Relaxed surfaces of Sr3CsZn3Si20 (P42/mmc)

Miller indices refer to the conventional cell with roughly a = 10.4 Å, c = 10.4 Å. A slab's termination, or an adsorbate's site, needn't be the most stable one. Unless it was free, the lattice is the bulk crystal's, which may come from another functional.

A (111) slab (4 Cs, 80 Si, 12 Sr and 12 Zn atoms), relaxed in r2SCAN with the first 45 atoms held:
108
Lattice="14.627 0 0 7.3135 12.7786 0 0 0 28.987" pbc="T T F"
Si 2.81 1.117 12.626
Si 10.966 7.684 12.607
Si 8.733 8.521 12.635
Si 14.056 10.023 12.603
Si 8.277 12.365 12.595
Si 13.664 12.37 12.588
Sr 5.46 3.346 13.015
Zn 16.483 3.345 13.017
Zn 7.313 6.555 12.994
Cs 14.627 6.555 12.994
Zn 16.483 9.766 12.971
Sr 20.087 9.764 12.974
Si 8.277 0.746 13.394
Si 13.664 0.741 13.401
Si 14.056 3.088 13.385
Si 8.733 4.59 13.354
Si 10.966 5.427 13.381
Si 17.437 11.994 13.362
Si 4.503 0.149 14.014
Si 12.322 9.03 14.025
Si 8.733 10.511 14.024
Si 18.288 6.582 14.187
Sr 10.97 2.314 14.494
Si 10.966 10.826 14.8
Si 2.81 4.48 14.973
Si 5.894 6.896 14.963
Si 16.932 8.377 14.962
Si 13.207 0.039 15.633
Si 7.884 1.541 15.602
Si 8.277 3.888 15.586
Si 13.664 3.883 15.593
Si 11.817 5.414 15.625
Si 18.288 11.981 15.606
Sr 1.853 1.282 15.972
Zn 5.457 1.284 15.97
Sr 9.167 7.643 16.013
Zn 12.771 7.641 16.016
Zn 7.313 10.852 15.993
Cs 14.627 10.852 15.993
Si 4.503 3.512 16.361
Si 6.35 5.043 16.392
Si 15.59 5.038 16.399
Si 15.198 7.384 16.384
Si 5.894 8.886 16.352
Si 18.288 9.723 16.38
Sr 18.349 6.568 8.606
Si 11.029 10.748 8.578
Si 10.113 8.618 8.885
Si 13.31 11.12 8.913
Si 9.635 12.544 8.945
Cs 14.316 2.241 9.195
Si 18.931 9.605 9.337
Si 6.002 4.441 9.413
Si 15.311 5.695 9.446
Si 15.532 7.924 9.851
Si 4.016 3.436 10.053
Zn 7.101 2.45 10.238
Zn 13.015 5.611 10.237
Sr 8.938 5.778 10.243
Si 6.146 8.437 10.21
Zn 20.081 11.547 10.242
Sr 16.387 11.558 10.226
Si 5.944 0.292 10.327
Si 11.785 7.711 10.326
Si 7.91 11.609 10.317
Si 3.699 1.129 10.356
Si 13.628 9.244 10.355
Si 8.318 9.263 10.364
Si 10.922 2.281 10.997
Si 16.948 4.741 10.994
Si 5.854 6.273 11.049
Si 17.466 8.629 11.003
Sr 10.966 10.813 11.573
Si 18.274 6.535 11.828
Si 11.788 0.227 11.97
Si 8.768 2.616 12.003
Si 12.317 4.002 11.957
Si 9.62 0.619 17.021
Si 13.141 2.017 16.968
Si 10.17 4.358 16.997
Si 10.988 10.885 17.19
Sr 18.278 6.595 17.409
Si 11.007 2.322 17.996
Si 11.806 8.815 17.979
Si 8.784 11.147 17.957
Si 12.329 12.661 17.989
Si 3.613 3.496 18.648
Si 6.314 8.117 18.631
Zn 14.776 2.27 18.712
Si 16.005 4.364 18.673
Zn 9.117 5.723 18.689
Si 6.696 5.763 18.674
Sr 12.912 5.866 18.706
Si 15.615 8.179 18.65
Si 17.48 9.69 18.66
Sr 20.265 11.667 18.685
Zn 16.276 11.799 18.738
Si 3.379 1.176 19.031
Si 8.419 9.089 19.016
Si 13.713 9.495 19.164
Si 10.193 7.748 19.341
Si 1.33 0.301 19.353
Si 13.983 11.701 19.447
Cs 7.658 2.349 19.976
Si 4.987 4.844 20.052
Si 15.951 6.304 20.086
Si 19.157 8.779 20.085
Si 18.233 6.654 20.396

A (111) slab (4 Cs, 80 Si, 12 Sr and 12 Zn atoms), relaxed in r2SCAN with the first 42 atoms held:
108
Lattice="14.627 0 0 7.3135 12.7786 0 0 0 28.2126" pbc="T T F"
Si 11.817 0.184 11.974
Si 8.733 2.6 11.965
Si 12.322 4.081 11.963
Si 2.81 1.117 12.626
Si 10.966 7.684 12.607
Si 8.733 8.521 12.635
Si 14.056 10.023 12.603
Si 8.277 12.365 12.595
Si 13.664 12.37 12.588
Sr 5.46 3.346 13.015
Zn 16.483 3.345 13.017
Zn 7.313 6.555 12.994
Cs 14.627 6.555 12.994
Zn 16.483 9.766 12.971
Sr 20.087 9.764 12.974
Si 8.277 0.746 13.394
Si 13.664 0.741 13.401
Si 14.056 3.088 13.385
Si 8.733 4.59 13.354
Si 10.966 5.427 13.381
Si 17.437 11.994 13.362
Si 4.503 0.149 14.014
Si 12.322 9.03 14.025
Si 8.733 10.511 14.024
Si 18.288 6.582 14.187
Sr 10.97 2.314 14.494
Si 10.966 10.826 14.8
Si 2.81 4.48 14.973
Si 5.894 6.896 14.963
Si 16.932 8.377 14.962
Si 13.207 0.039 15.633
Si 7.884 1.541 15.602
Si 8.277 3.888 15.586
Si 13.664 3.883 15.593
Si 11.817 5.414 15.625
Si 18.288 11.981 15.606
Sr 1.853 1.282 15.972
Zn 5.457 1.284 15.97
Sr 9.167 7.643 16.013
Zn 12.771 7.641 16.016
Zn 7.313 10.852 15.993
Cs 14.627 10.852 15.993
Sr 18.305 6.594 8.634
Si 11.002 10.749 8.577
Si 10.081 8.633 8.883
Si 13.276 11.136 8.919
Si 9.573 12.53 8.912
Cs 14.28 2.233 9.195
Si 18.881 9.623 9.288
Si 15.244 5.716 9.452
Si 9.498 2.637 9.58
Si 5.871 4.281 9.74
Si 15.497 7.932 9.874
Zn 7.177 2.244 9.984
Si 3.811 3.43 10.018
Zn 12.95 5.65 10.189
Sr 8.913 5.765 10.175
Si 6.113 8.443 10.163
Zn 20.075 11.521 10.199
Sr 16.376 11.919 10.176
Si 5.839 0.28 10.341
Si 3.599 1.099 10.338
Si 11.753 7.739 10.315
Si 13.607 9.262 10.344
Si 7.888 11.604 10.33
Si 8.285 9.257 10.366
Si 16.842 4.801 11.001
Si 17.43 8.684 10.981
Si 5.805 6.303 11.078
Si 10.999 2.267 11.258
Sr 10.947 10.803 11.577
Si 18.219 6.587 11.825
Si 4.516 3.525 16.359
Si 15.572 5.067 16.422
Si 15.209 7.42 16.411
Si 5.874 8.864 16.403
Si 18.28 9.726 16.404
Si 6.398 5.084 16.465
Si 9.631 0.633 17.018
Si 13.216 2.009 16.966
Si 10.19 4.329 16.98
Si 10.967 10.888 17.188
Sr 18.292 6.533 17.57
Si 11.06 2.315 17.943
Si 11.832 8.842 17.985
Si 8.766 11.172 17.975
Si 12.279 12.681 17.988
Si 3.215 3.19 18.298
Zn 9.145 5.738 18.632
Si 15.884 4.41 18.711
Si 6.772 5.741 18.691
Sr 12.902 5.851 18.706
Si 6.322 8.065 18.673
Si 15.605 8.225 18.666
Si 17.475 9.727 18.676
Sr 20.28 11.537 18.744
Zn 14.87 2.154 18.762
Zn 16.251 11.868 18.761
Si 3.159 1.033 18.979
Si 8.45 9.07 18.978
Si 13.726 9.611 19.15
Si 10.23 7.758 19.342
Si 13.959 11.827 19.482
Si 1.184 0.102 19.669
Si 19.063 8.632 20.04
Si 16.099 6.388 20.082
Si 3.732 6.51 20.76
Cs 5.864 3.055 21.041

A (110) slab (4 Cs, 80 Si, 12 Sr and 12 Zn atoms), relaxed in r2SCAN:
108
Lattice="10.4788 0 0 0 14.627 0 0 0 31.007" pbc="T T F"
Cs 7.859 7.313 7.662
Zn 7.859 0 8.819
Si 5.285 4.875 8.834
Si 10.433 9.752 8.834
Si 7.3 3.57 8.964
Si 8.418 11.057 8.964
Si 3.497 3.529 9.327
Si 1.742 11.098 9.327
Si 3.923 1.253 9.581
Si 6.295 1.496 9.629
Si 9.424 13.131 9.629
Si 1.316 13.374 9.581
Sr 0.158 1.803 10.266
Sr 5.081 12.824 10.266
Zn 10.465 5.499 10.415
Si 5.233 6.722 10.363
Si 0.006 7.905 10.363
Zn 5.253 9.128 10.415
Si 2.101 4.491 10.978
Si 8.359 4.48 10.953
Si 3.138 10.136 10.978
Si 7.359 10.147 10.953
Si 7.154 0.967 11.813
Sr 5.318 3.654 11.826
Si 3.347 6.382 11.78
Si 7.132 6.375 11.787
Si 1.893 8.245 11.78
Si 8.586 8.252 11.787
Sr 10.4 10.973 11.826
Si 8.564 13.66 11.813
Si 3.307 0.98 11.859
Si 1.932 13.647 11.859
Si 2.048 2.831 12.72
Si 8.423 2.811 12.672
Si 3.192 11.796 12.72
Si 7.296 11.816 12.672
Si 5.241 0.575 13.185
Si 10.477 14.052 13.185
Zn 10.474 1.859 13.662
Zn 5.244 12.768 13.662
Sr 10.411 5.404 13.855
Sr 5.307 9.223 13.855
Si 4.018 5.923 14.025
Si 6.456 5.912 14.033
Si 1.221 8.704 14.025
Si 9.262 8.715 14.033
Si 3.335 3.685 14.543
Si 7.163 3.673 14.528
Si 1.904 10.942 14.543
Si 8.555 10.954 14.528
Si 5.243 2.306 14.928
Si 10.475 12.321 14.928
Cs 2.62 0 15.504
Cs 7.859 0 15.503
Zn 2.62 7.313 15.5
Zn 7.859 7.313 15.507
Si 0.004 2.306 16.079
Si 5.236 12.321 16.079
Si 1.924 3.673 16.479
Si 8.574 3.685 16.463
Si 7.144 10.942 16.463
Si 3.316 10.954 16.479
Si 1.217 5.912 16.974
Si 9.258 5.923 16.982
Si 4.022 8.715 16.974
Si 6.461 8.704 16.982
Sr 5.172 5.404 17.152
Sr 0.068 9.223 17.152
Zn 5.235 1.859 17.345
Zn 0.005 12.768 17.345
Si 0.002 0.575 17.822
Si 5.237 14.052 17.822
Si 3.183 2.811 18.335
Si 7.287 2.831 18.287
Si 2.056 11.816 18.335
Si 8.431 11.796 18.287
Si 8.547 0.98 19.148
Si 7.172 13.647 19.148
Si 1.914 0.967 19.194
Sr 0.079 3.654 19.181
Si 1.892 6.375 19.22
Si 8.586 6.382 19.227
Si 7.132 8.245 19.227
Si 3.347 8.252 19.22
Sr 5.161 10.973 19.181
Si 3.325 13.66 19.194
Si 7.341 4.491 20.028
Si 8.378 10.136 20.028
Si 3.12 4.48 20.054
Si 2.119 10.147 20.054
Zn 5.226 5.499 20.591
Si 10.473 6.722 20.644
Si 5.246 7.905 20.644
Zn 0.014 9.128 20.591
Sr 5.398 1.803 20.741
Sr 10.321 12.824 20.741
Si 9.162 1.253 21.426
Si 1.055 1.496 21.378
Si 4.184 13.131 21.378
Si 6.556 13.374 21.426
Si 8.737 3.529 21.68
Si 6.981 11.098 21.68
Si 2.061 3.57 22.043
Si 3.179 11.057 22.043
Zn 2.62 0 22.188
Si 0.046 4.875 22.173
Si 5.194 9.752 22.173
Cs 2.62 7.313 23.345

A (101) slab (4 Cs, 80 Si, 12 Sr and 12 Zn atoms), relaxed in r2SCAN:
108
Lattice="10.3428 0 0 0 14.7234 0 0 0 31.1022" pbc="T T F"
Sr 7.795 4.121 8.747
Si 5.215 6.007 8.715
Cs 4.914 13.151 8.71
Si 10.207 1.542 8.801
Si 8.257 0.171 8.92
Zn 7.829 11.015 8.856
Si 7.251 7.374 9.014
Si 1.618 0.144 9.304
Si 3.455 7.402 9.35
Si 1.211 12.589 9.531
Si 6.268 9.486 9.575
Si 3.887 9.654 9.564
Si 9.2 12.742 9.563
Sr 0.335 9.481 10.297
Zn 5.18 1.969 10.4
Si 0.013 3.241 10.483
Si 5.143 4.382 10.482
Zn 0.002 5.647 10.512
Si 3.079 0.927 10.961
Si 7.259 0.919 10.962
Si 2.08 6.636 11.102
Si 8.265 6.656 11.083
Sr 10.242 0.107 11.822
Sr 5.252 7.452 11.839
Si 3.26 10.167 11.817
Si 7.055 10.159 11.783
Si 1.898 12.145 11.793
Si 8.427 12.124 11.786
Si 1.903 2.822 11.85
Si 8.452 2.825 11.871
Si 3.282 4.752 11.911
Si 7.046 4.758 11.918
Si 3.166 13.933 12.675
Si 7.175 13.929 12.683
Si 2.031 8.362 12.799
Si 8.32 8.39 12.756
Si 5.167 10.573 13.207
Si 10.335 11.736 13.187
Cs 5.17 1.94 13.734
Zn 5.165 12.955 13.695
Zn 0.003 9.362 13.755
Sr 10.232 5.707 13.909
Si 1.203 2.351 14.08
Si 9.148 2.35 14.106
Si 3.957 5.268 14.126
Si 6.404 5.269 14.142
Si 1.908 0.095 14.524
Si 8.424 0.097 14.532
Si 3.288 7.507 14.611
Si 7.078 7.525 14.604
Si 10.341 13.437 14.928
Si 5.177 8.936 14.963
Zn 2.533 3.833 15.536
Sr 7.712 11.201 15.529
Zn 7.81 3.818 15.567
Sr 2.631 11.173 15.573
Si 5.166 13.437 16.139
Si 0.002 8.937 16.174
Si 3.265 0.125 16.499
Si 7.054 0.143 16.491
Si 1.919 7.553 16.57
Si 8.435 7.555 16.578
Si 3.939 2.381 16.96
Si 6.386 2.382 16.976
Si 1.195 5.3 16.996
Si 9.139 5.299 17.022
Sr 0.111 1.943 17.193
Zn 10.34 13.012 17.347
Cs 5.173 5.71 17.368
Zn 5.178 9.418 17.407
Si 0.007 10.638 17.915
Si 5.176 11.8 17.895
Si 2.022 13.984 18.346
Si 8.311 14.012 18.303
Si 3.168 8.444 18.419
Si 7.177 8.441 18.427
Si 3.297 2.892 19.184
Si 7.061 2.899 19.191
Si 1.891 4.825 19.231
Sr 5.091 0.198 19.263
Si 8.44 4.828 19.252
Sr 0.101 7.543 19.28
Si 1.916 10.25 19.316
Si 8.444 10.229 19.309
Si 3.288 12.215 19.319
Si 7.082 12.207 19.285
Si 2.077 0.995 20.02
Si 8.263 1.014 20
Si 3.084 6.731 20.14
Si 7.264 6.723 20.141
Zn 10.341 2.003 20.59
Si 5.199 3.268 20.62
Si 10.33 4.409 20.62
Zn 5.163 5.681 20.702
Sr 10.007 12.892 20.805
Si 1.143 9.632 21.539
Si 6.456 12.72 21.538
Si 4.075 12.887 21.527
Si 9.132 9.785 21.571
Si 6.888 0.249 21.752
Si 8.724 7.506 21.798
Si 3.092 0.276 22.089
Si 2.086 7.479 22.182
Zn 2.514 11.359 22.246
Si 0.136 6.108 22.301
Si 5.127 1.643 22.387
Sr 2.548 3.529 22.355
Cs 5.429 9.222 22.392

A (211) slab (6 Cs, 120 Si, 18 Sr and 18 Zn atoms), relaxed in r2SCAN with the first 54 atoms held:
162
Lattice="14.7234 0 0 -0.1923 17.9921 0 0 0 28.585" pbc="T T F"
Si 6.839 4.771 12.422
Si 0.547 13.758 12.428
Si 11.159 0.995 12.743
Zn 9.247 4.378 12.697
Cs 12.955 4.401 12.681
Si 11.067 9.998 12.745
Sr 9.153 13.376 12.696
Zn 12.859 13.397 12.681
Si 11.952 7.79 12.786
Si 10.131 16.755 12.777
Si 1.03 6.997 13.189
Si 6.428 7.01 13.18
Si 0.93 15.986 13.186
Si 6.336 16.006 13.173
Si 5.158 3.377 13.401
Si 2.274 12.363 13.408
Si 13.391 1.006 13.568
Si 8.821 10.025 13.588
Si 2.865 8.423 13.722
Si 4.494 17.421 13.689
Si 10.229 6.362 13.789
Si 11.858 15.36 13.757
Si 1.525 4.784 13.911
Si 5.902 13.758 13.891
Si 9.758 2.413 14.078
Si 12.449 11.419 14.071
Si 8.387 7.777 14.306
Si 13.794 7.796 14.292
Si 8.295 16.773 14.299
Si 13.694 16.785 14.29
Si 3.756 4.795 14.736
Si 4.592 7.028 14.702
Si 3.656 13.784 14.733
Si 2.771 15.992 14.693
Cs 1.961 1.389 14.797
Zn 5.669 1.412 14.781
Zn 1.864 10.385 14.797
Sr 5.57 10.406 14.783
Si 8.077 1.019 15.057
Si 14.176 10.024 15.051
Si 8.821 11.401 15.547
Si 13.391 2.416 15.575
Sr 7.458 4.361 15.826
Zn 7.362 13.355 15.823
Si 11.022 14.571 15.846
Si 11.159 3.188 15.864
Zn 0.096 4.404 15.887
Si 11.114 5.575 15.853
Sr 11.091 8.88 15.855
Si 11.067 12.185 15.857
Sr 0 13.398 15.884
Sr 10.994 17.876 15.855
Si 8.79 15.343 16.135
Si 13.36 6.359 16.163
Cs 5.687 10.433 7.799
Si 8.053 1.697 8.416
Si 2.847 4.674 8.43
Si 14.076 10.73 8.404
Si 4.447 13.823 8.503
Zn 5.74 1.414 8.713
Zn 1.661 10.415 8.731
Si 3.687 6.789 8.805
Si 3.522 15.891 8.829
Sr 1.71 1.579 8.96
Si 8.383 3.728 9.332
Si 13.705 3.873 9.349
Si 1.262 16.143 9.344
Si 12.056 5.39 9.445
Si 5.88 7.058 9.389
Si 12.501 9.485 9.438
Si 2.772 12.424 9.449
Si 13.743 12.735 9.387
Si 10.216 14.535 9.446
Si 9.653 0.472 9.465
Si 4.599 3.397 9.455
Si 8.473 13.099 9.485
Si 13.398 1.626 9.619
Si 2.293 8.365 9.834
Si 8.714 10.927 9.94
Si 4.978 17.385 9.873
Si 1.053 4.811 10.009
Si 6.436 4.828 10.027
Cs 9.306 7.478 9.993
Si 0.942 13.857 10.046
Si 6.297 13.855 10.009
Sr 12.529 16.585 10.199
Si 11.206 1.854 10.497
Si 10.376 4.064 10.467
Zn 12.906 7.397 10.496
Si 10.969 10.877 10.52
Si 11.756 13.101 10.508
Zn 9.122 16.396 10.556
Si 0.582 7.013 10.805
Si 6.726 16.043 10.82
Si 5.899 8.458 11.346
Si 1.373 17.443 11.361
Si 3.811 0.214 11.629
Si 3.806 2.606 11.581
Si 3.663 9.207 11.606
Si 3.59 11.597 11.563
Zn 0.085 1.419 11.658
Sr 3.748 5.85 11.688
Sr 3.614 14.856 11.685
Sr 7.436 1.335 11.811
Sr 0.008 10.275 11.792
Zn 7.252 10.43 11.755
Si 1.564 3.401 11.892
Si 5.821 12.404 11.894
Si 8.002 7.775 16.628
Si 14.091 16.747 16.628
Sr 1.859 7.415 16.844
Zn 5.571 7.393 16.845
Cs 5.53 16.294 16.781
Si 3.725 3.899 16.934
Zn 1.812 16.36 16.857
Si 4.684 1.743 17.03
Si 2.863 10.745 17.003
Si 3.784 12.915 16.954
Si 13.897 0.973 17.441
Si 13.822 10.002 17.438
Si 8.43 1.015 17.46
Si 8.371 9.999 17.458
Si 9.754 6.433 17.618
Si 12.345 15.451 17.664
Si 1.524 3.865 17.912
Si 4.634 9.386 17.924
Si 6.008 12.895 17.927
Si 2.938 0.358 17.994
Si 10.274 2.457 17.969
Si 11.965 11.415 17.973
Si 13.389 7.742 18.112
Si 8.767 16.758 18.127
Si 5.111 5.353 18.156
Si 2.35 14.341 18.189
Si 6.474 1.821 18.632
Si 1.044 10.757 18.609
Si 1.066 1.643 18.737
Zn 9.054 4.411 18.716
Si 6.465 10.685 18.7
Zn 13.115 13.409 18.682
Sr 13.242 4.164 18.763
Si 11.146 7.903 18.784
Si 10.264 10.024 18.926
Si 10.988 16.956 18.868
Si 12.033 1.13 18.952
Si 0.643 13.033 19.164
Si 6.793 4.1 19.271
Si 3.382 6.22 19.496
Sr 6.992 7.484 19.596
Si 3.339 8.453 19.637
Sr 0.393 16.397 19.593
Si 4.075 17.473 19.746
Zn 0.458 7.332 19.835
Si 3.848 15.204 19.791
Zn 6.94 16.39 19.841
Cs 9.382 13.413 19.941
Si 1.428 5.09 19.992
Si 5.911 14.18 19.97
Sr 3.805 2.834 20.093
Sr 3.666 11.81 20.08
Si 6.151 0.476 20.598
Si 1.442 9.418 20.555

A (112) slab (6 Cs, 120 Si, 18 Sr and 18 Zn atoms), relaxed in r2SCAN with the first 54 atoms held:
162
Lattice="14.627 0 0 0 17.9931 0 0 0 28.6868" pbc="T T F"
Si 13.207 2.604 12.449
Si 8.733 11.6 12.449
Sr 10.97 0.079 12.766
Si 10.974 3.384 12.754
Zn 0 4.577 12.766
Cs 7.313 4.577 12.766
Si 10.974 5.77 12.777
Sr 10.97 9.075 12.766
Si 10.966 12.38 12.754
Cs 0 13.574 12.766
Zn 7.313 13.574 12.766
Si 10.966 14.767 12.777
Si 13.207 6.55 13.082
Si 8.733 15.547 13.082
Si 7.884 7.976 13.553
Si 14.056 16.973 13.553
Sr 1.853 7.609 13.816
Zn 5.457 7.611 13.814
Zn 1.856 16.608 13.814
Sr 5.46 16.606 13.816
Si 4.503 1.961 13.94
Si 3.653 4.204 13.899
Si 2.81 10.957 13.94
Si 3.661 13.201 13.899
Si 8.277 1.191 14.325
Si 13.664 1.198 14.32
Si 8.277 10.194 14.32
Si 13.664 10.187 14.325
Si 9.619 6.567 14.563
Si 12.322 15.563 14.563
Si 1.42 4.242 14.736
Si 5.894 13.238 14.736
Si 2.81 0.585 14.925
Si 10.124 2.624 14.865
Si 4.503 9.581 14.925
Si 11.817 11.62 14.865
Si 13.207 7.963 15.055
Si 8.733 16.96 15.055
Si 5.008 5.639 15.228
Si 2.305 14.635 15.228
Si 0.963 2.018 15.465
Si 6.35 2.011 15.47
Si 0.963 11.008 15.47
Si 6.35 11.014 15.465
Si 11.817 1.248 15.851
Si 10.974 8.001 15.891
Si 10.124 10.244 15.851
Si 10.966 16.998 15.891
Zn 9.17 4.594 15.976
Sr 12.773 4.596 15.975
Sr 9.167 13.592 15.975
Zn 12.771 13.59 15.976
Si 6.743 4.229 16.238
Si 0.571 13.225 16.238
Cs 7.213 1.323 8.118
Si 6.085 8.473 8.085
Cs 0.101 10.319 8.118
Si 1.229 17.469 8.085
Sr 3.662 6.115 8.532
Sr 3.652 15.111 8.532
Si 1.299 3.822 8.739
Si 6.015 12.819 8.739
Zn 0.353 1.594 8.827
Zn 6.961 10.591 8.827
Si 3.125 0.448 8.944
Si 4.188 9.444 8.944
Si 3.302 2.701 8.973
Si 6.576 4.879 9.044
Si 4.011 11.698 8.973
Si 0.738 13.876 9.044
Si 11.82 7.874 9.658
Si 10.12 16.87 9.658
Si 11.002 1.035 9.815
Zn 8.839 4.574 9.804
Si 10.939 10.032 9.815
Zn 13.102 13.571 9.804
Sr 13.082 4.878 9.859
Sr 8.859 13.875 9.859
Si 6.365 7.071 9.996
Si 0.958 7.213 10.012
Si 0.949 16.068 9.996
Si 6.355 16.21 10.012
Si 5.02 3.55 10.323
Si 2.294 12.546 10.323
Si 13.228 1.166 10.529
Si 8.712 10.163 10.529
Si 10.117 6.508 10.64
Si 11.823 15.505 10.64
Si 2.809 8.56 10.657
Si 4.505 17.556 10.657
Si 1.456 5.044 10.818
Si 5.858 14.041 10.818
Si 9.615 2.53 10.957
Si 12.325 11.526 10.957
Si 8.261 7.922 11.197
Si 13.684 7.977 11.206
Si 13.679 16.919 11.197
Si 8.256 16.974 11.206
Si 4.537 7.196 11.585
Si 2.777 16.192 11.585
Zn 5.469 1.55 11.702
Si 3.681 4.992 11.661
Zn 1.845 10.547 11.702
Si 3.632 13.989 11.661
Sr 1.898 1.684 11.767
Sr 5.416 10.68 11.767
Si 7.868 1.184 11.967
Si 14.073 10.18 11.967
Si 1.506 5.638 16.721
Si 5.807 14.635 16.721
Zn 0.033 7.579 16.919
Cs 7.24 7.695 16.879
Zn 7.281 16.576 16.919
Cs 0.074 16.691 16.879
Sr 3.692 3.163 16.976
Sr 3.622 12.159 16.976
Si 3.729 6.434 17.07
Si 3.704 8.829 17.058
Si 3.585 15.43 17.07
Si 3.61 17.826 17.058
Si 5.852 0.568 17.269
Si 1.462 9.564 17.269
Si 0.543 2.04 17.874
Si 6.771 11.037 17.874
Zn 12.774 1.617 18.164
Si 10.216 4.981 18.169
Si 11.053 7.198 18.155
Zn 9.166 10.614 18.164
Si 11.725 13.978 18.169
Si 10.888 16.195 18.155
Sr 9.35 1.583 18.282
Sr 12.591 10.58 18.282
Si 1.026 4.233 18.62
Si 6.419 4.213 18.629
Si 0.894 13.21 18.629
Si 6.288 13.229 18.62
Si 2.289 0.7 18.871
Si 13.256 7.429 18.947
Si 5.024 9.696 18.871
Si 8.685 16.426 18.947
Si 11.913 3.652 19.084
Si 10.028 12.649 19.084
Si 13.559 5.166 19.173
Si 4.575 5.654 19.201
Si 8.382 14.163 19.173
Si 2.738 14.651 19.201
Si 6.003 1.916 19.284
Si 9.541 8.542 19.328
Si 1.31 10.913 19.284
Si 12.399 17.538 19.328
Si 8.318 5.334 19.46
Si 13.623 14.33 19.46
Sr 1.671 7.452 19.669
Sr 5.642 16.448 19.669
Si 3.767 2.207 19.877
Si 3.547 11.204 19.877
Zn 5.718 7.662 20.013
Zn 1.595 16.658 20.013
Si 2.859 4.319 20.171
Si 4.454 13.315 20.171
Si 8.026 7.323 20.524
Si 13.915 16.32 20.524

A (221) slab (6 Cs, 120 Si, 18 Sr and 18 Zn atoms), relaxed in r2SCAN with the first 77 atoms held:
162
Lattice="14.627 0 0 7.3135 22.197 0 0 0 29.6333" pbc="T T F"
Si 8.277 4.472 12.455
Si 13.664 4.469 12.463
Si 6.743 0.887 12.64
Si 16.932 17.566 12.551
Si 10.124 2.99 12.839
Si 18.288 19.504 12.812
Si 18.288 13.922 12.905
Si 2.81 8.494 12.967
Zn 9.17 0.739 13.064
Sr 12.773 0.738 13.067
Sr 10.97 6.279 13.09
Sr 9.167 11.82 13.114
Zn 12.771 11.819 13.116
Si 5.894 13.109 13.104
Si 8.733 21.647 13.076
Si 4.503 4.064 13.214
Si 11.817 9.569 13.342
Si 10.966 20.833 13.276
Si 10.966 15.252 13.369
Si 15.198 11.671 13.54
Si 12.322 17.19 13.629
Si 8.277 8.089 13.717
Si 13.664 8.086 13.725
Si 1.42 1.741 13.876
Si 8.733 15.764 14.031
Zn 7.313 19.851 13.953
Cs 14.627 19.851 13.953
Si 6.35 9.419 14.182
Si 15.59 9.416 14.189
Si 5.008 0.316 14.278
Si 7.884 5.834 14.367
Si 3.653 2.253 14.538
Si 4.503 7.936 14.565
Si 10.966 18.869 14.631
Si 11.817 13.441 14.693
Si 13.207 4.397 14.803
Zn 5.457 5.686 14.79
Sr 16.48 5.685 14.793
Sr 18.284 11.226 14.817
Zn 16.483 16.766 14.843
Sr 20.087 16.767 14.84
Si 8.733 18.055 14.831
Si 10.124 9.011 14.94
Si 10.974 3.583 15.002
Si 17.437 14.516 15.068
Si 18.288 20.199 15.095
Si 14.056 16.618 15.267
Si 6.35 13.036 15.444
Si 16.932 22.136 15.356
Si 15.59 13.033 15.452
Si 13.207 6.688 15.602
Cs 7.313 2.601 15.68
Zn 14.627 2.601 15.68
Si 20.521 20.711 15.757
Si 8.277 14.366 15.908
Si 13.664 14.363 15.916
Si 9.619 5.262 16.004
Si 6.743 10.781 16.093
Si 10.974 7.2 16.264
Si 10.124 12.883 16.291
Si 10.974 1.619 16.357
Si 17.437 18.388 16.419
Si 16.047 9.343 16.529
Zn 9.17 10.633 16.517
Sr 12.773 10.632 16.519
Sr 10.97 16.173 16.543
Si 13.207 0.805 16.557
Sr 9.167 21.714 16.567
Zn 12.771 21.713 16.569
Si 3.653 8.53 16.728
Si 19.13 13.958 16.666
Si 3.653 2.948 16.821
Si 11.817 19.463 16.795
Si 15.198 21.565 16.993
Si 5.008 4.886 17.082
Si 8.277 17.983 17.17
Si 13.664 17.98 17.178
Cs 14.531 5.015 8.305
Si 3.692 0.418 8.562
Si 2.408 2.304 8.572
Si 5.992 0.814 8.74
Si 3.698 4.189 9.329
Zn 7.313 4.758 9.401
Si 10.053 20.656 9.434
Si 5.779 3.023 9.621
Sr 18.325 18.66 9.721
Si 18.949 21.822 9.669
Si 10.9 5.281 9.754
Sr 9.005 1.624 9.908
Zn 12.746 1.759 9.946
Si 15.191 1.789 9.985
Cs 14.713 10.003 10.106
Si 12.204 7.24 10.248
Si 15.515 20.321 10.535
Si 8.814 5.994 10.674
Si 15.331 18.055 10.717
Si 8.301 21.744 10.687
Si 13.6 21.695 10.714
Si 20.771 20.868 10.763
Si 5.978 16.829 11.018
Si 11.746 20.223 11.071
Si 11.786 3.597 11.239
Si 10.86 8.864 11.271
Sr 3.648 1.37 11.424
Si 8.582 8.274 11.361
Zn 13.04 18.206 11.493
Sr 8.93 18.32 11.521
Si 17.447 21.294 11.478
Si 2.822 4.53 11.559
Sr 5.571 7.065 11.642
Zn 16.432 6.699 11.693
Si 3.76 10.315 11.698
Si 14.01 6.741 11.762
Cs 14.527 14.817 11.773
Si 16.939 12.184 11.906
Si 6.335 3.146 11.971
Si 15.548 3.11 11.972
Si 18.642 16.068 12.012
Si 20.485 19.016 12.149
Si 5.993 10.844 12.327
Zn 7.049 15.144 12.374
Zn 14.83 7.374 17.216
Si 15.94 11.603 17.301
Si 1.464 3.4 17.503
Si 5.009 10.269 17.693
Si 6.387 19.332 17.656
Si 15.6 19.31 17.654
Si 3.391 6.415 17.764
Si 18.183 12.092 17.838
Si 7.917 15.697 17.888
Sr 16.408 15.41 18.019
Zn 5.516 15.733 17.975
Si 4.482 1.176 18.139
Sr 12.974 4.039 18.09
Zn 8.946 4.241 18.12
Si 19.113 17.908 18.064
Sr 18.269 21.088 18.201
Si 15.983 5.635 18.331
Cs 7.566 7.784 18.336
Si 11.099 13.596 18.341
Si 13.385 14.146 18.266
Si 10.17 18.813 18.385
Si 10.192 2.207 18.57
Si 6.64 4.366 18.774
Si 8.31 0.773 18.949
Si 13.638 0.643 18.972
Si 13.148 16.43 18.95
Si 1.108 1.699 19.079
Si 6.399 2.161 19.067
Si 9.778 15.229 19.277
Si 2.882 0.498 19.746
Zn 9.127 20.542 19.711
Si 21.35 20.588 19.682
Sr 12.921 20.785 19.699
Si 11.056 17.119 19.813
Si 16.104 19.463 20.004
Si 11.874 1.72 20.195
Zn 14.635 17.672 20.247
Si 18.162 18.286 20.232
Si 15.896 21.654 20.924
Si 19.478 20.081 21.026
Si 18.214 21.974 21.084
